Relaxed structures: Fm-3m CaTe(100) on R-3 Y6WO12(11-20)

5 cells of CaTe(100) on 2 of Y6WO12(11-20), with [001] along [1-10-1]; the film is strained by +3.9% and −0.5% in the plane and −0.4% along its normal. The learned potential PET-MAD placed the film on the substrate, for up to three pairs of terminations. DFT then relaxed up to 6 Å on each side of the interface, with the rest of the substrate held and the rest of the film rigid, and the same atoms of each slab alone.

The interface (30 Ca, 96 O, 30 Te, 8 W and 48 Y atoms), relaxed in r2SCAN+rVV10:
212
Lattice="6.4185 0 0 2.5511 16.278 0 0 0 50.4" pbc="T T F"
Y 4.058 0.94 6.825
O 1.242 7.071 6.819
Y 2.125 9.079 6.825
O 5.726 15.21 6.819
O 5.062 2.821 7.543
O 3.128 10.96 7.543
O 2.212 1.474 7.566
O 6.696 9.613 7.566
Y 5.689 7.634 7.708
Y 3.756 15.773 7.708
O 4.864 5.542 7.835
O 2.93 13.681 7.835
O 3.515 8.029 8.002
O 8 16.168 8.002
Y 2.58 5.819 8.109
Y 7.065 13.958 8.109
O 0.835 4.333 8.47
O 5.32 12.472 8.47
W 5.476 4.03 8.848
W 3.542 12.169 8.848
O 3.512 3.974 9.422
O 7.997 12.113 9.422
Y 1.96 2.304 9.649
Y 6.445 10.443 9.649
O 1.134 0.105 9.732
O 5.619 8.244 9.732
O 6.051 2.58 10.05
O 4.117 10.719 10.05
O 2.262 6.584 10.055
O 6.747 14.723 10.055
Y 5.442 0.359 10.37
Y 3.508 8.498 10.37
O 5.586 5.128 10.548
O 3.653 13.267 10.548
O 3.431 0.95 10.882
O 1.497 9.089 10.882
Y 6.74 7.112 11.201
Y 4.806 15.251 11.201
Y 3.251 5.057 11.447
Y 7.736 13.196 11.447
O 2.039 3.118 11.722
O 6.524 11.257 11.722
O 4.267 7.066 12.153
O 8.752 15.205 12.153
Y 6.444 3.763 12.302
Y 4.51 11.902 12.302
O 1.277 5.663 12.506
O 5.762 13.802 12.506
O 5.856 1.503 12.667
O 3.923 9.642 12.667
Y 3.479 1.859 12.918
Y 7.964 9.998 12.918
O 4.34 3.975 12.971
O 2.406 12.114 12.971
O 1.858 0.17 13.234
O 6.343 8.309 13.234
W 0 0 13.748
W 4.485 8.139 13.748
O 2.627 7.97 14.262
O 7.112 16.108 14.262
O 6.563 4.164 14.526
O 4.63 12.303 14.526
Y 1.006 6.28 14.579
Y 5.49 14.419 14.579
O 5.047 6.636 14.83
O 3.113 14.775 14.83
O 3.208 2.477 14.991
O 7.693 10.616 14.991
Y 4.46 4.377 15.195
Y 2.526 12.515 15.195
O 0.217 1.073 15.344
O 4.702 9.213 15.344
O 2.456 5.013 15.768
O 6.941 13.152 15.768
Y 1.284 3.069 16.025
Y 5.769 11.208 16.025
Y 4.167 1.001 16.34
Y 2.234 9.14 16.34
O 7.481 7.196 16.598
O 5.547 15.335 16.598
O 5.234 2.996 17.022
O 3.3 11.135 17.022
Y 5.477 7.832 17.17
Y 3.543 15.971 17.17
O 2.244 1.593 17.375
O 6.728 9.732 17.375
O 4.889 5.573 17.536
O 2.956 13.712 17.536
Y 2.512 5.929 17.787
O 3.373 8.044 17.84
Y 6.997 14.068 17.787
O 7.858 16.183 17.84
O 0.891 4.239 18.103
O 5.376 12.378 18.103
W 5.452 4.069 18.617
W 3.518 12.209 18.617
O 3.594 3.9 19.131
O 8.079 12.039 19.131
O 1.112 0.095 19.394
Y 1.972 2.21 19.447
O 5.596 8.234 19.394
Y 6.457 10.349 19.447
O 6.014 2.566 19.698
O 4.08 10.705 19.698
O 2.241 6.546 19.859
O 6.726 14.685 19.859
Y 5.426 0.307 20.064
Y 3.493 8.446 20.064
O 5.669 5.143 20.212
O 3.735 13.282 20.212
O 3.407 0.935 20.599
O 1.504 9.112 20.703
Y 6.73 7.148 20.942
Y 4.752 15.303 20.905
Y 3.219 5.081 21.19
Y 7.619 13.225 21.192
O 2.057 3.136 21.457
O 6.429 11.218 21.54
O 4.42 7.067 21.817
O 8.797 15.205 21.776
Y 6.461 3.753 21.966
Y 4.418 11.905 22.004
O 5.83 1.519 22.308
O 1.305 5.655 22.311
O 5.69 13.784 22.306
O 3.891 9.602 22.485
Y 3.508 1.805 22.635
O 4.37 3.984 22.654
O 2.288 12.084 22.669
Y 7.949 9.946 22.775
O 1.823 0.201 22.952
O 6.446 8.213 23.01
W 6.291 0.032 23.449
W 4.517 8.086 23.485
O 7.055 15.967 23.718
O 2.824 7.592 23.938
O 6.637 4.043 24.201
O 4.353 12.364 24.254
Y 5.274 14.595 24.251
Y 1.094 6.166 24.4
O 3.029 14.793 24.417
O 3.356 2.441 24.675
O 5.22 6.571 24.704
Y 4.471 4.32 24.797
Y 2.212 12.776 24.772
O 7.749 10.755 24.938
O 6.474 1.079 25.01
O 4.856 9.179 24.986
Y 1.458 2.794 25.431
Y 5.715 11.205 25.364
O 6.506 13.35 25.611
O 2.465 4.824 25.696
Ca 5.074 7.721 26.751
Ca 5.864 0.605 27.279
Te 2.686 0.697 27.603
Te 1.95 7.635 27.56
Te 5.789 3.992 27.686
Te 2.602 13.721 27.827
Ca 5.854 13.836 27.813
Ca 2.572 4.717 27.935
Ca 2.126 10.61 27.9
Te 5.34 10.627 28.165
Ca 2.67 0.808 30.849
Te 5.883 0.823 30.799
Te 2.504 4.105 30.95
Ca 5.718 4.083 30.933
Te 5.488 7.312 30.884
Ca 2.273 7.405 30.922
Te 2.23 10.615 30.997
Te 5.465 13.845 30.975
Ca 2.251 13.885 30.981
Ca 5.449 10.534 31.136
Te 2.65 0.831 34.108
Ca 5.859 0.831 34.108
Ca 2.518 4.087 34.108
Te 5.728 4.087 34.108
Te 2.387 7.342 34.108
Ca 5.596 7.342 34.108
Ca 2.255 10.598 34.108
Te 5.464 10.598 34.108
Ca 5.333 13.853 34.108
Te 8.542 13.853 34.108
Ca 2.65 0.831 37.276
Te 5.859 0.831 37.276
Te 2.518 4.087 37.276
Ca 5.728 4.087 37.276
Ca 2.387 7.342 37.276
Te 5.596 7.342 37.276
Te 2.255 10.598 37.276
Ca 5.464 10.598 37.276
Te 5.333 13.853 37.276
Ca 8.542 13.853 37.276
Te 2.655 0.834 40.414
Te 5.733 4.09 40.414
Te 2.392 7.345 40.414
Te 5.47 10.601 40.414
Te 8.547 13.856 40.414
Ca 5.868 0.835 40.464
Ca 2.527 4.091 40.464
Ca 5.605 7.346 40.464
Ca 2.264 10.602 40.464
Ca 5.341 13.857 40.464
Ca 2.656 0.833 43.491
Ca 5.733 4.089 43.491
Ca 2.392 7.345 43.491
Ca 5.47 10.6 43.491
Ca 8.548 13.856 43.491
Te 5.864 0.835 43.649
Te 2.523 4.09 43.649
Te 5.601 7.346 43.649
Te 2.26 10.601 43.649
Te 5.338 13.857 43.649

The strained slab of Fm-3m CaTe(100) alone (30 Ca and 30 Te atoms), relaxed in r2SCAN+rVV10:
60
Lattice="6.4185 0 0 2.5511 16.278 0 0 0 30.24" pbc="T T F"
Te 2.614 0.816 7.163
Te 5.687 4.072 7.164
Te 2.351 7.328 7.166
Te 5.429 10.583 7.165
Te 8.505 13.84 7.165
Ca 5.824 0.813 7.327
Ca 2.479 4.069 7.327
Ca 5.561 7.326 7.326
Ca 2.222 10.58 7.326
Ca 5.298 13.836 7.324
Ca 2.613 0.814 10.347
Ca 5.689 4.069 10.346
Ca 2.349 7.325 10.348
Ca 5.428 10.581 10.347
Ca 8.506 13.836 10.347
Te 5.822 0.816 10.4
Te 2.479 4.071 10.4
Te 5.557 7.327 10.4
Te 2.218 10.582 10.4
Te 5.296 13.839 10.398
Te 2.609 0.814 13.536
Ca 5.818 0.814 13.536
Ca 2.477 4.069 13.536
Te 5.687 4.069 13.536
Te 2.346 7.325 13.536
Ca 5.555 7.325 13.536
Ca 2.214 10.581 13.536
Te 5.423 10.581 13.536
Ca 5.292 13.836 13.536
Te 8.501 13.836 13.536
Ca 2.609 0.814 16.704
Te 5.818 0.814 16.704
Te 2.477 4.069 16.704
Ca 5.687 4.069 16.704
Ca 2.346 7.325 16.704
Te 5.555 7.325 16.704
Te 2.214 10.581 16.704
Ca 5.423 10.581 16.704
Te 5.292 13.836 16.704
Ca 8.501 13.836 16.704
Te 2.614 0.817 19.842
Te 5.692 4.072 19.842
Te 2.351 7.328 19.842
Te 5.428 10.584 19.842
Te 8.506 13.839 19.842
Ca 5.827 0.818 19.892
Ca 2.486 4.073 19.892
Ca 5.564 7.329 19.892
Ca 2.223 10.585 19.892
Ca 5.3 13.84 19.892
Ca 2.615 0.816 22.919
Ca 5.692 4.072 22.919
Ca 2.351 7.327 22.919
Ca 5.429 10.583 22.919
Ca 8.507 13.839 22.919
Te 5.823 0.817 23.077
Te 2.482 4.073 23.077
Te 5.56 7.329 23.077
Te 2.219 10.584 23.077
Te 5.297 13.84 23.077
